Relaxed structures from a DFT study of these cases:
- a 2-atom Ir cluster on Si(111), with one CH3 on each top Si atom
- a single Ir adatom on Si(111), with one CH3 on each top Si atom
- a 3-atom Ir cluster on Si(111), with one CH3 on each top Si atom
- a 4-atom Ir cluster on Si(111), with one CH3 on each top Si atom
- a 5-atom Ir cluster on Si(111), with one CH3 on each top Si atom
- a 6-atom Ir cluster on Si(111), with one CH3 on each top Si atom

They can include metastable forms and reference structures, such as a clean host or a free molecule. Learned potentials proposed many of the starting structures, and made any amorphous part.

A slab (C9H36Ir3Si54, net moment 1 μB), relaxed in r2SCAN+rVV10 with the first 27 atoms held:
102
Lattice="11.531 0 0 -5.7655 9.9861 0 0 0 29.4" pbc="T T F"
H 1.919 1.111 2
H 5.762 1.111 2
H 9.606 1.111 2
H -0.003 4.44 2
H 3.841 4.44 2
H 7.684 4.44 2
H -1.925 7.769 2
H 1.919 7.769 2
H 5.762 7.769 2
Si 1.919 1.111 3.496
Si 5.762 1.111 3.496
Si 9.606 1.111 3.496
Si -0.003 4.44 3.496
Si 3.841 4.44 3.496
Si 7.684 4.44 3.496
Si -1.925 7.769 3.496
Si 1.919 7.769 3.496
Si 5.762 7.769 3.496
Si 3.841 0.002 4.28
Si 7.684 0.002 4.28
Si 11.528 0.002 4.28
Si 1.919 3.33 4.28
Si 5.762 3.33 4.28
Si 9.606 3.33 4.28
Si -0.003 6.659 4.28
Si 3.841 6.659 4.28
Si 7.684 6.659 4.28
Si -0.001 0.004 6.628
Si 3.836 0.004 6.623
Si 7.685 0.005 6.628
Si 1.917 3.331 6.629
Si 5.763 3.329 6.628
Si 9.606 3.33 6.629
Si -0.003 6.657 6.629
Si 3.842 6.657 6.63
Si 7.685 6.658 6.628
Si -0.004 2.222 7.417
Si 3.84 2.22 7.408
Si 7.685 2.222 7.417
Si -1.925 5.548 7.416
Si 1.92 5.55 7.417
Si 5.765 5.547 7.413
Si -3.846 8.877 7.41
Si -0.007 8.881 7.397
Si 3.842 8.879 7.409
Si -0.023 8.892 9.743
Si -0.003 2.22 9.768
Si 3.838 2.218 9.754
Si 7.686 2.223 9.767
Si -1.925 5.546 9.766
Si 1.923 5.531 9.772
Si 5.766 5.545 9.761
Si -3.844 8.882 9.758
Si 3.858 8.886 9.76
Si 1.911 7.776 10.48
Si 5.773 7.763 10.548
Si 1.919 1.111 10.557
Si 5.761 1.119 10.555
Si 9.605 1.115 10.565
Si -0.007 4.438 10.566
Si 3.852 4.429 10.559
Si 7.684 4.441 10.564
Si -1.928 7.765 10.553
C 5.79 7.763 12.448
C 1.819 7.921 12.414
C 1.915 1.102 12.461
C 5.746 1.135 12.46
C 9.603 1.109 12.471
C -0.001 4.434 12.471
C 3.869 4.384 12.455
C 7.687 4.446 12.468
C -1.919 7.772 12.459
H 2.419 6.946 12.701
H 0.761 7.875 12.698
H 2.267 8.871 12.704
H 0.901 0.983 12.847
H 4.731 1.02 12.845
H 6.141 2.079 12.839
H 4.476 3.554 12.82
H 6.407 6.95 12.836
H 4.781 7.62 12.849
H -1.522 8.71 12.85
H 6.175 8.702 12.849
H 2.518 0.282 12.852
H 6.355 0.333 12.878
H 10.166 0.263 12.868
H 8.587 1.048 12.866
H 2.317 2.034 12.86
H 10.054 2.022 12.864
H 0.592 3.604 12.859
H 8.279 3.617 12.861
H -1.013 4.34 12.869
H 2.864 4.269 12.864
H 6.675 4.354 12.868
H 4.275 5.303 12.885
H 0.434 5.353 12.875
H 8.113 5.372 12.857
H -1.311 6.954 12.853
H -2.929 7.651 12.855
Ir 2.227 7.054 14.473
Ir 4.222 6.824 15.441
Ir 5.245 6.117 17.265

A slab (C9H36Ir3Si54, net moment 1 μB), relaxed in r2SCAN+rVV10 with the first 27 atoms held:
102
Lattice="11.531 0 0 -5.7655 9.9861 0 0 0 29.4" pbc="T T F"
H 1.919 1.111 2
H 5.762 1.111 2
H 9.606 1.111 2
H -0.003 4.44 2
H 3.841 4.44 2
H 7.684 4.44 2
H -1.925 7.769 2
H 1.919 7.769 2
H 5.762 7.769 2
Si 1.919 1.111 3.496
Si 5.762 1.111 3.496
Si 9.606 1.111 3.496
Si -0.003 4.44 3.496
Si 3.841 4.44 3.496
Si 7.684 4.44 3.496
Si -1.925 7.769 3.496
Si 1.919 7.769 3.496
Si 5.762 7.769 3.496
Si 3.841 0.002 4.28
Si 7.684 0.002 4.28
Si 11.528 0.002 4.28
Si 1.919 3.33 4.28
Si 5.762 3.33 4.28
Si 9.606 3.33 4.28
Si -0.003 6.659 4.28
Si 3.841 6.659 4.28
Si 7.684 6.659 4.28
Si 3.84 0.001 6.628
Si 7.683 0.002 6.629
Si 11.527 0.001 6.628
Si 1.918 3.329 6.628
Si 5.761 3.33 6.628
Si 9.604 3.329 6.628
Si -0.005 6.661 6.628
Si 3.842 6.661 6.628
Si 7.682 6.661 6.625
Si -0.005 2.22 7.409
Si 3.84 2.22 7.411
Si 7.682 2.22 7.413
Si 5.763 5.55 7.411
Si -1.928 5.55 7.407
Si 1.919 5.551 7.405
Si -3.848 8.878 7.412
Si -0.004 8.879 7.415
Si 3.839 8.879 7.415
Si -0.003 2.214 9.757
Si 3.839 2.219 9.758
Si 7.681 2.219 9.763
Si -1.935 5.556 9.755
Si 1.924 5.559 9.752
Si 5.765 5.555 9.76
Si -3.848 8.879 9.76
Si -0.005 8.881 9.765
Si 3.84 8.878 9.764
Si -0.006 4.443 10.509
Si 3.842 4.441 10.536
Si 1.92 1.11 10.551
Si 5.759 1.113 10.557
Si 9.604 1.111 10.552
Si 7.682 4.437 10.553
Si -1.927 7.772 10.555
Si 1.917 7.772 10.557
Si 5.763 7.772 10.556
C 1.917 1.102 12.449
C 3.851 4.439 12.445
C 0.015 4.481 12.428
C 5.756 1.115 12.464
C 9.601 1.116 12.458
C 7.691 4.432 12.462
C -1.926 7.763 12.46
C 1.92 7.766 12.462
C 5.762 7.768 12.46
H 1.292 0.298 12.843
H 2.924 0.967 12.85
H 9.178 2.049 12.841
H -0.511 3.569 12.786
H 3.246 3.612 12.83
H 4.871 4.32 12.818
H 8.706 4.304 12.847
H 1.036 4.457 12.811
H -0.484 5.372 12.811
H -2.532 6.943 12.849
H 5.16 0.29 12.86
H 9.004 0.294 12.857
H 6.77 1.016 12.857
H 10.612 1.023 12.863
H 1.535 2.04 12.859
H 5.331 2.043 12.855
H 7.079 3.617 12.854
H 3.448 5.367 12.855
H 7.298 5.369 12.861
H 1.312 6.951 12.859
H 5.15 6.953 12.852
H -0.914 7.648 12.853
H 2.932 7.646 12.851
H 6.774 7.647 12.852
H -2.333 8.695 12.856
H 1.519 8.702 12.855
H 5.364 8.705 12.854
Ir -0.487 3.385 14.983
Ir 3.822 3.14 15.485
Ir 1.613 3.066 15.581

A slab (C9H36Ir3Si54, net moment 0.7 μB), relaxed in PBEsol with the first 27 atoms held:
102
Lattice="11.531 0 0 -5.7655 9.9861 0 0 0 29.4" pbc="T T F"
H 1.919 1.111 2
H 5.762 1.111 2
H 9.606 1.111 2
H -0.003 4.44 2
H 3.841 4.44 2
H 7.684 4.44 2
H -1.925 7.769 2
H 1.919 7.769 2
H 5.762 7.769 2
Si 1.919 1.111 3.496
Si 5.762 1.111 3.496
Si 9.606 1.111 3.496
Si -0.003 4.44 3.496
Si 3.841 4.44 3.496
Si 7.684 4.44 3.496
Si -1.925 7.769 3.496
Si 1.919 7.769 3.496
Si 5.762 7.769 3.496
Si 3.841 0.002 4.28
Si 7.684 0.002 4.28
Si 11.528 0.002 4.28
Si 1.919 3.33 4.28
Si 5.762 3.33 4.28
Si 9.606 3.33 4.28
Si -0.003 6.659 4.28
Si 3.841 6.659 4.28
Si 7.684 6.659 4.28
Si 3.841 0.004 6.624
Si 7.684 0.003 6.625
Si 11.528 0.003 6.625
Si 1.917 3.33 6.625
Si 5.763 3.333 6.622
Si 9.604 3.33 6.624
Si -0.003 6.661 6.626
Si 3.841 6.661 6.626
Si 7.686 6.656 6.622
Si -0.007 2.222 7.413
Si 3.843 2.225 7.408
Si 7.682 2.221 7.413
Si -1.924 5.548 7.411
Si 1.919 5.55 7.413
Si 5.762 5.551 7.41
Si -3.846 8.874 7.401
Si -0.004 8.881 7.414
Si 3.84 8.881 7.414
Si -3.846 8.871 9.741
Si 0 2.224 9.758
Si 3.844 2.224 9.751
Si 7.685 2.219 9.76
Si -1.921 5.549 9.757
Si 1.919 5.55 9.759
Si 5.758 5.548 9.756
Si -0.003 8.884 9.761
Si 3.844 8.88 9.761
Si 1.923 1.103 10.523
Si 7.685 4.442 10.546
Si -1.925 7.769 10.548
Si 5.766 7.768 10.548
Si 5.759 1.116 10.564
Si 9.611 1.113 10.557
Si -0.002 4.441 10.562
Si 3.838 4.439 10.56
Si 1.919 7.771 10.551
C 1.937 1.091 12.413
C 7.685 4.444 12.448
C -1.927 7.764 12.449
C 5.77 7.783 12.448
C 5.73 1.123 12.468
C 9.55 1.151 12.468
C 0.023 4.447 12.46
C 3.869 4.472 12.461
C 1.918 7.782 12.453
H 1.305 0.286 12.82
H 2.953 0.961 12.817
H 1.551 2.044 12.818
H 9.083 2.095 12.795
H 7.045 3.639 12.841
H 1.052 4.343 12.84
H 8.703 4.297 12.842
H 4.902 4.37 12.83
H 3.471 5.426 12.84
H 7.303 5.399 12.84
H -2.56 6.952 12.84
H 5.116 6.993 12.849
H -0.91 7.617 12.841
H 2.936 7.645 12.849
H 6.785 7.616 12.841
H -2.312 8.715 12.847
H 1.53 8.737 12.838
H 5.415 8.75 12.838
H 5.118 0.292 12.854
H 8.955 0.313 12.861
H 6.745 1.017 12.883
H 10.562 1.102 12.935
H 5.297 2.059 12.857
H -0.556 3.612 12.896
H 3.276 3.659 12.916
H -0.392 5.385 12.864
H 1.288 6.972 12.852
Ir -0.75 1.96 15.219
Ir 1.399 2.091 15.501
Ir 3.535 2.371 15.741

A slab (C9H36Ir3Si54, net moment 0.7 μB), relaxed in rev-vdW-DF2 with the first 27 atoms held:
102
Lattice="11.531 0 0 -5.7655 9.9861 0 0 0 29.4" pbc="T T F"
H 1.919 1.111 2
H 5.762 1.111 2
H 9.606 1.111 2
H -0.003 4.44 2
H 3.841 4.44 2
H 7.684 4.44 2
H -1.925 7.769 2
H 1.919 7.769 2
H 5.762 7.769 2
Si 1.919 1.111 3.496
Si 5.762 1.111 3.496
Si 9.606 1.111 3.496
Si -0.003 4.44 3.496
Si 3.841 4.44 3.496
Si 7.684 4.44 3.496
Si -1.925 7.769 3.496
Si 1.919 7.769 3.496
Si 5.762 7.769 3.496
Si 3.841 0.002 4.28
Si 7.684 0.002 4.28
Si 11.528 0.002 4.28
Si 1.919 3.33 4.28
Si 5.762 3.33 4.28
Si 9.606 3.33 4.28
Si -0.003 6.659 4.28
Si 3.841 6.659 4.28
Si 7.684 6.659 4.28
Si 3.841 0.002 6.636
Si 7.684 0.002 6.636
Si 11.528 0.002 6.636
Si 1.918 3.329 6.635
Si 5.762 3.332 6.635
Si 9.605 3.331 6.635
Si -0.003 6.659 6.636
Si 3.841 6.659 6.636
Si 7.684 6.658 6.635
Si -0.005 2.222 7.432
Si 3.841 2.221 7.431
Si 7.683 2.222 7.432
Si -1.925 5.55 7.436
Si 1.919 5.548 7.433
Si 5.763 5.55 7.436
Si -3.847 8.876 7.43
Si -0.003 8.878 7.434
Si 3.84 8.877 7.433
Si -0.003 2.223 9.786
Si 3.84 2.221 9.784
Si 7.685 2.221 9.787
Si -1.923 5.549 9.792
Si 1.918 5.549 9.789
Si 5.761 5.551 9.793
Si -3.847 8.876 9.783
Si -0.003 8.878 9.79
Si 3.841 8.877 9.788
Si 1.918 1.108 10.576
Si 5.762 1.112 10.587
Si 9.607 1.111 10.584
Si -0.002 4.439 10.596
Si 3.838 4.439 10.592
Si 7.684 4.439 10.59
Si -1.926 7.77 10.591
Si 1.919 7.768 10.59
Si 5.763 7.771 10.593
C 1.918 1.11 12.479
C 5.758 1.114 12.499
C 9.593 1.113 12.496
C 0.008 4.444 12.505
C 3.847 4.439 12.502
C 7.689 4.434 12.503
C -1.926 7.777 12.504
C 1.918 7.768 12.502
C 5.763 7.78 12.505
H 1.287 0.307 12.886
H 5.142 0.293 12.894
H 8.97 0.295 12.888
H 2.931 0.975 12.885
H 6.775 0.997 12.9
H 10.607 0.994 12.909
H 1.534 2.06 12.878
H 5.344 2.055 12.891
H 9.19 2.061 12.88
H -0.581 3.611 12.919
H 3.246 3.615 12.914
H 7.056 3.626 12.897
H 1.028 4.341 12.903
H 4.871 4.323 12.887
H 8.707 4.288 12.892
H -0.415 5.378 12.902
H 3.443 5.379 12.904
H 7.307 5.385 12.902
H -2.548 6.962 12.902
H 1.295 6.954 12.898
H 5.131 6.974 12.903
H -0.908 7.644 12.899
H 2.936 7.636 12.897
H 6.779 7.638 12.9
H -2.32 8.725 12.897
H 1.525 8.716 12.896
H 5.383 8.734 12.899
Ir -0.671 2.294 15.735
Ir 1.507 2.3 15.893
Ir 3.69 2.349 15.863

A slab (C9H36Ir3Si54, net moment 3 μB), relaxed in PBEsol with the first 27 atoms held:
102
Lattice="11.531 0 0 -5.7655 9.9861 0 0 0 29.4" pbc="T T F"
H 1.919 1.111 2
H 5.762 1.111 2
H 9.606 1.111 2
H -0.003 4.44 2
H 3.841 4.44 2
H 7.684 4.44 2
H -1.925 7.769 2
H 1.919 7.769 2
H 5.762 7.769 2
Si 1.919 1.111 3.496
Si 5.762 1.111 3.496
Si 9.606 1.111 3.496
Si -0.003 4.44 3.496
Si 3.841 4.44 3.496
Si 7.684 4.44 3.496
Si -1.925 7.769 3.496
Si 1.919 7.769 3.496
Si 5.762 7.769 3.496
Si 3.841 0.002 4.28
Si 7.684 0.002 4.28
Si 11.528 0.002 4.28
Si 1.919 3.33 4.28
Si 5.762 3.33 4.28
Si 9.606 3.33 4.28
Si -0.003 6.659 4.28
Si 3.841 6.659 4.28
Si 7.684 6.659 4.28
Si 3.836 0.001 6.625
Si 11.527 -0.001 6.625
Si 1.917 3.332 6.624
Si 5.761 3.33 6.631
Si 9.607 3.328 6.623
Si -0.001 6.674 6.614
Si 3.848 6.657 6.629
Si 7.674 6.656 6.629
Si 1.921 9.984 6.624
Si -0.003 2.219 7.404
Si 3.837 2.22 7.405
Si 7.685 2.216 7.402
Si 5.759 5.541 7.444
Si -1.917 5.556 7.373
Si 1.914 5.557 7.387
Si -3.85 8.875 7.41
Si -0.005 8.888 7.411
Si 3.843 8.876 7.411
Si -0.002 2.216 9.75
Si 7.693 2.198 9.748
Si -1.887 5.577 9.708
Si 1.907 5.568 9.726
Si 3.835 2.206 9.753
Si 5.769 5.546 9.813
Si -3.853 8.872 9.757
Si 0 8.895 9.758
Si 3.851 8.868 9.759
Si 1.912 1.103 10.55
Si 9.616 1.101 10.55
Si 0.003 4.438 10.526
Si 3.804 4.432 10.516
Si 7.749 4.433 10.47
Si -1.922 7.779 10.542
Si 1.918 7.779 10.547
Si 5.761 1.125 10.567
Si 5.767 7.771 10.586
C 3.504 4.431 12.411
C 7.94 4.415 12.39
C -0.021 4.45 12.433
C -1.933 7.754 12.445
C 1.892 7.815 12.448
C 1.889 1.085 12.453
C 5.725 1.129 12.464
C 9.619 1.102 12.455
C 5.752 7.791 12.484
H 6.766 4.263 12.611
H 2.42 4.357 12.59
H 8.581 3.56 12.664
H 8.367 5.398 12.68
H 10.183 0.24 12.845
H 2.529 0.281 12.847
H 0.866 0.913 12.824
H 4.717 0.87 12.826
H 0.553 3.604 12.843
H -1.049 4.364 12.812
H 0.406 5.384 12.832
H 3.913 5.432 12.808
H -1.266 6.969 12.835
H -2.946 7.571 12.838
H 0.879 7.618 12.831
H -1.584 8.718 12.848
H 2.202 8.806 12.813
H 6.427 0.388 12.877
H 8.595 1.047 12.857
H 2.248 2.036 12.874
H 10.089 2.016 12.851
H 5.98 2.115 12.898
H 4.054 3.527 12.862
H 6.317 6.945 12.923
H 2.576 7.073 12.89
H 4.724 7.703 12.87
H 6.179 8.728 12.874
Ir 6.853 4.555 14.342
Ir 4.504 4.564 14.446
Ir 5.761 4.763 16.45

A slab (C9H36Ir3Si54, net moment 3 μB), relaxed in rev-vdW-DF2 with the first 27 atoms held:
102
Lattice="11.531 0 0 -5.7655 9.9861 0 0 0 29.4" pbc="T T F"
H 1.919 1.111 2
H 5.762 1.111 2
H 9.606 1.111 2
H -0.003 4.44 2
H 3.841 4.44 2
H 7.684 4.44 2
H -1.925 7.769 2
H 1.919 7.769 2
H 5.762 7.769 2
Si 1.919 1.111 3.496
Si 5.762 1.111 3.496
Si 9.606 1.111 3.496
Si -0.003 4.44 3.496
Si 3.841 4.44 3.496
Si 7.684 4.44 3.496
Si -1.925 7.769 3.496
Si 1.919 7.769 3.496
Si 5.762 7.769 3.496
Si 3.841 0.002 4.28
Si 7.684 0.002 4.28
Si 11.528 0.002 4.28
Si 1.919 3.33 4.28
Si 5.762 3.33 4.28
Si 9.606 3.33 4.28
Si -0.003 6.659 4.28
Si 3.841 6.659 4.28
Si 7.684 6.659 4.28
Si 3.836 0 6.636
Si 11.527 0.001 6.637
Si 1.916 3.332 6.636
Si 5.761 3.329 6.641
Si 9.607 3.329 6.635
Si -0.001 6.672 6.626
Si 3.847 6.658 6.64
Si 7.676 6.657 6.64
Si 1.921 9.984 6.636
Si -0.003 2.22 7.43
Si 3.836 2.219 7.426
Si 7.685 2.216 7.425
Si -1.918 5.556 7.402
Si 1.914 5.557 7.412
Si -3.85 8.876 7.433
Si -0.005 8.886 7.433
Si 3.842 8.877 7.434
Si 5.76 5.542 7.46
Si -1.895 5.572 9.748
Si -0.003 2.218 9.786
Si 3.835 2.206 9.783
Si 7.69 2.201 9.781
Si 5.767 5.55 9.837
Si 1.906 5.567 9.761
Si -3.852 8.874 9.79
Si -0.002 8.891 9.791
Si 3.848 8.871 9.792
Si 3.809 4.432 10.548
Si 7.735 4.433 10.518
Si 1.912 1.105 10.591
Si 5.76 1.122 10.601
Si 9.613 1.103 10.591
Si 0 4.44 10.571
Si -1.924 7.777 10.583
Si 1.917 7.778 10.587
Si 5.765 7.772 10.62
C 7.928 4.413 12.442
C 1.893 1.087 12.504
C 5.727 1.135 12.509
C 9.613 1.103 12.507
C 3.543 4.423 12.458
C -0.012 4.452 12.489
C -1.932 7.757 12.497
C 1.895 7.81 12.499
C 5.757 7.786 12.528
H 8.572 3.57 12.724
H 2.469 4.327 12.658
H 6.805 4.259 12.737
H 8.349 5.386 12.75
H 10.168 0.239 12.899
H 2.52 0.275 12.898
H 6.413 0.384 12.925
H 0.872 0.933 12.88
H 4.718 0.904 12.88
H 8.59 1.056 12.908
H 2.268 2.031 12.925
H 10.088 2.011 12.906
H 6.008 2.114 12.931
H 4.107 3.546 12.897
H 0.559 3.604 12.895
H -1.034 4.371 12.879
H 0.423 5.38 12.886
H 3.929 5.412 12.854
H -1.278 6.966 12.889
H 2.563 7.053 12.935
H -2.945 7.588 12.892
H 0.882 7.63 12.885
H 4.735 7.687 12.921
H -1.572 8.714 12.899
H 6.178 8.722 12.921
H 2.225 8.79 12.87
H 6.336 6.949 12.956
Ir 6.871 4.571 14.534
Ir 4.508 4.562 14.619
Ir 5.754 4.758 16.643

A slab (C9H36Ir4Si54, net moment 7.9 μB), relaxed in r2SCAN+rVV10 with the first 27 atoms held:
103
Lattice="11.531 0 0 -5.7655 9.9861 0 0 0 29.4" pbc="T T F"
H 1.919 1.111 2
H 5.762 1.111 2
H 9.606 1.111 2
H -0.003 4.44 2
H 3.841 4.44 2
H 7.684 4.44 2
H -1.925 7.769 2
H 1.919 7.769 2
H 5.762 7.769 2
Si 1.919 1.111 3.496
Si 5.762 1.111 3.496
Si 9.606 1.111 3.496
Si -0.003 4.44 3.496
Si 3.841 4.44 3.496
Si 7.684 4.44 3.496
Si -1.925 7.769 3.496
Si 1.919 7.769 3.496
Si 5.762 7.769 3.496
Si 3.841 0.002 4.28
Si 7.684 0.002 4.28
Si 11.528 0.002 4.28
Si 1.919 3.33 4.28
Si 5.762 3.33 4.28
Si 9.606 3.33 4.28
Si -0.003 6.659 4.28
Si 3.841 6.659 4.28
Si 7.684 6.659 4.28
Si 3.837 0.004 6.633
Si 7.68 0.004 6.633
Si 11.524 -0.001 6.63
Si 1.915 3.332 6.63
Si 5.758 3.332 6.633
Si 9.601 3.332 6.63
Si -0.007 6.662 6.63
Si 3.84 6.663 6.63
Si 7.677 6.663 6.63
Si -0.008 2.218 7.415
Si 3.835 2.223 7.428
Si 7.679 2.224 7.429
Si -1.934 5.554 7.416
Si 1.917 5.554 7.417
Si 5.757 5.552 7.43
Si -3.851 8.881 7.431
Si -0.008 8.881 7.428
Si 3.835 8.881 7.43
Si -0.01 2.219 9.761
Si 3.833 2.226 9.781
Si 7.678 2.227 9.782
Si -1.938 5.559 9.762
Si 1.917 5.558 9.763
Si 5.756 5.554 9.783
Si -3.853 8.885 9.785
Si -0.01 8.884 9.78
Si 3.833 8.886 9.783
Si -0.012 4.444 10.524
Si 1.908 1.12 10.579
Si 5.754 1.117 10.579
Si 9.6 1.121 10.581
Si 3.829 4.446 10.578
Si 7.679 4.447 10.58
Si -1.931 7.771 10.579
Si 1.91 7.772 10.577
Si 5.754 7.775 10.58
C -0.028 4.431 12.413
C 1.896 1.129 12.485
C 5.749 1.115 12.483
C 9.601 1.126 12.486
C 3.814 4.447 12.484
C 7.682 4.449 12.486
C -1.933 7.763 12.485
C 1.899 7.758 12.482
C 5.747 7.773 12.484
H 0.573 3.612 12.813
H -1.041 4.312 12.804
H 0.371 5.36 12.826
H 2.51 0.32 12.885
H 6.381 0.315 12.873
H 10.218 0.315 12.877
H 0.882 1.005 12.871
H 4.74 0.967 12.872
H 8.591 0.996 12.877
H 2.285 2.072 12.875
H 6.125 2.062 12.875
H 9.996 2.066 12.879
H 4.415 3.627 12.882
H 8.301 3.638 12.877
H 2.797 4.337 12.87
H 6.672 4.322 12.879
H 4.22 5.382 12.875
H 8.08 5.387 12.875
H -1.322 6.945 12.877
H 2.504 6.936 12.871
H 6.38 6.975 12.876
H -2.944 7.643 12.878
H 0.886 7.629 12.869
H 4.738 7.624 12.872
H -1.53 8.698 12.878
H 2.298 8.691 12.886
H 6.12 8.721 12.876
Ir 1.848 5.279 15.617
Ir -0.189 6.375 15.659
Ir 0.754 3.248 15.794
Ir -1.284 4.344 15.833

A slab (C9H36Ir4Si54, net moment 7.9 μB), relaxed in r2SCAN+rVV10 with the first 27 atoms held:
103
Lattice="11.531 0 0 -5.7655 9.9861 0 0 0 29.4" pbc="T T F"
H 1.919 1.111 2
H 5.762 1.111 2
H 9.606 1.111 2
H -0.003 4.44 2
H 3.841 4.44 2
H 7.684 4.44 2
H -1.925 7.769 2
H 1.919 7.769 2
H 5.762 7.769 2
Si 1.919 1.111 3.496
Si 5.762 1.111 3.496
Si 9.606 1.111 3.496
Si -0.003 4.44 3.496
Si 3.841 4.44 3.496
Si 7.684 4.44 3.496
Si -1.925 7.769 3.496
Si 1.919 7.769 3.496
Si 5.762 7.769 3.496
Si 3.841 0.002 4.28
Si 7.684 0.002 4.28
Si 11.528 0.002 4.28
Si 1.919 3.33 4.28
Si 5.762 3.33 4.28
Si 9.606 3.33 4.28
Si -0.003 6.659 4.28
Si 3.841 6.659 4.28
Si 7.684 6.659 4.28
Si 3.837 0.005 6.63
Si 7.684 0.006 6.629
Si 11.521 0.006 6.63
Si 1.915 3.333 6.633
Si 5.759 3.333 6.633
Si 9.603 3.328 6.63
Si -0.006 6.661 6.63
Si 3.837 6.661 6.633
Si 7.679 6.661 6.63
Si -0.007 2.224 7.43
Si 3.836 2.224 7.428
Si 7.679 2.224 7.43
Si -1.93 5.547 7.416
Si 1.914 5.552 7.429
Si 5.757 5.552 7.428
Si -3.855 8.883 7.417
Si -0.003 8.884 7.415
Si 3.836 8.881 7.43
Si -0.009 2.228 9.783
Si 3.834 2.227 9.78
Si 7.677 2.228 9.784
Si -1.931 5.548 9.762
Si 1.912 5.556 9.781
Si 5.756 5.556 9.78
Si -3.858 8.888 9.764
Si -0.002 8.888 9.761
Si 3.833 8.883 9.784
Si -1.93 7.775 10.524
Si 1.912 1.115 10.578
Si 5.753 1.115 10.578
Si 9.599 1.118 10.58
Si -0.013 4.449 10.58
Si 3.833 4.447 10.579
Si 7.678 4.449 10.578
Si 1.907 7.776 10.581
Si 5.757 7.776 10.577
C -1.921 7.766 12.413
C 1.911 1.103 12.484
C 5.745 1.101 12.483
C 9.597 1.118 12.484
C 3.825 4.443 12.483
C -0.025 4.456 12.486
C 7.676 4.453 12.484
C 1.894 7.777 12.487
C 5.764 7.776 12.482
H -1.306 6.953 12.803
H -2.926 7.64 12.822
H -1.522 8.699 12.816
H 2.509 0.275 12.873
H 6.377 0.299 12.87
H 10.227 0.317 12.874
H 4.736 0.943 12.871
H 0.897 0.994 12.874
H 8.588 0.973 12.876
H 2.325 2.031 12.883
H 6.116 2.046 12.884
H 9.975 2.064 12.874
H 0.581 3.639 12.883
H 4.439 3.629 12.874
H 8.287 3.64 12.879
H -1.039 4.343 12.874
H 2.812 4.316 12.87
H 6.663 4.332 12.874
H 0.376 5.393 12.876
H 4.22 5.381 12.878
H 8.075 5.393 12.877
H 2.494 6.954 12.88
H 6.398 6.977 12.872
H 4.758 7.637 12.882
H 0.88 7.671 12.878
H 2.308 8.708 12.879
H 6.154 8.72 12.87
Ir -3.686 8.86 15.611
Ir -3.359 6.572 15.682
Ir -1.403 9.194 15.775
Ir -1.075 6.904 15.851

A slab (C9H36Ir4Si54, net moment 7.9 μB), relaxed in r2SCAN+rVV10 with the first 27 atoms held:
103
Lattice="11.531 0 0 -5.7655 9.9861 0 0 0 29.4" pbc="T T F"
H 1.919 1.111 2
H 5.762 1.111 2
H 9.606 1.111 2
H -0.003 4.44 2
H 3.841 4.44 2
H 7.684 4.44 2
H -1.925 7.769 2
H 1.919 7.769 2
H 5.762 7.769 2
Si 1.919 1.111 3.496
Si 5.762 1.111 3.496
Si 9.606 1.111 3.496
Si -0.003 4.44 3.496
Si 3.841 4.44 3.496
Si 7.684 4.44 3.496
Si -1.925 7.769 3.496
Si 1.919 7.769 3.496
Si 5.762 7.769 3.496
Si 3.841 0.002 4.28
Si 7.684 0.002 4.28
Si 11.528 0.002 4.28
Si 1.919 3.33 4.28
Si 5.762 3.33 4.28
Si 9.606 3.33 4.28
Si -0.003 6.659 4.28
Si 3.841 6.659 4.28
Si 7.684 6.659 4.28
Si 3.835 0.003 6.63
Si 7.681 0.003 6.63
Si 11.524 0.004 6.633
Si -1.925 3.335 6.629
Si 1.911 3.335 6.63
Si 5.759 3.334 6.63
Si -0.007 6.656 6.629
Si 3.837 6.661 6.633
Si 7.68 6.661 6.633
Si -0.008 2.223 7.431
Si 3.832 2.226 7.416
Si 7.684 2.226 7.415
Si -1.931 5.552 7.431
Si 1.915 5.553 7.43
Si 5.757 5.552 7.429
Si -3.852 8.881 7.429
Si -0.008 8.875 7.415
Si 3.835 8.881 7.429
Si -0.011 2.226 9.784
Si 3.828 2.23 9.761
Si 7.685 2.231 9.76
Si -1.933 5.557 9.784
Si 1.913 5.556 9.784
Si 5.756 5.555 9.781
Si -3.853 8.884 9.781
Si -0.01 8.876 9.76
Si 3.834 8.885 9.781
Si 5.756 1.116 10.518
Si 1.914 1.118 10.578
Si 9.594 1.118 10.581
Si -0.012 4.446 10.58
Si 3.834 4.443 10.579
Si 7.675 4.442 10.58
Si -1.93 7.778 10.581
Si 1.909 7.778 10.579
Si 5.755 7.775 10.579
C 5.753 1.11 12.405
C 1.921 1.117 12.484
C 9.579 1.121 12.487
C -0.017 4.444 12.485
C 3.829 4.431 12.485
C 7.663 4.428 12.485
C -1.93 7.783 12.487
C 1.894 7.786 12.485
C 5.747 7.773 12.483
H 6.374 0.306 12.802
H 4.747 0.972 12.806
H 6.137 2.049 12.809
H 2.544 0.307 12.87
H 10.168 0.292 12.883
H 0.912 0.985 12.882
H 8.562 1.028 12.877
H 10.002 2.049 12.877
H 2.318 2.055 12.876
H 0.606 3.638 12.876
H 4.429 3.604 12.876
H 8.28 3.615 12.875
H -1.027 4.308 12.873
H 2.816 4.321 12.875
H 6.652 4.288 12.873
H 0.369 5.387 12.877
H 4.242 5.361 12.882
H 8.051 5.366 12.886
H -1.334 6.957 12.879
H 2.507 6.975 12.885
H 6.373 6.969 12.875
H 4.736 7.632 12.87
H -2.943 7.679 12.879
H 0.88 7.664 12.869
H -1.512 8.713 12.882
H 2.285 8.728 12.875
H 6.128 8.717 12.875
Ir 4.106 0.725 15.698
Ir 5.221 2.753 15.703
Ir 7.248 1.64 15.769
Ir 0.369 9.599 15.759
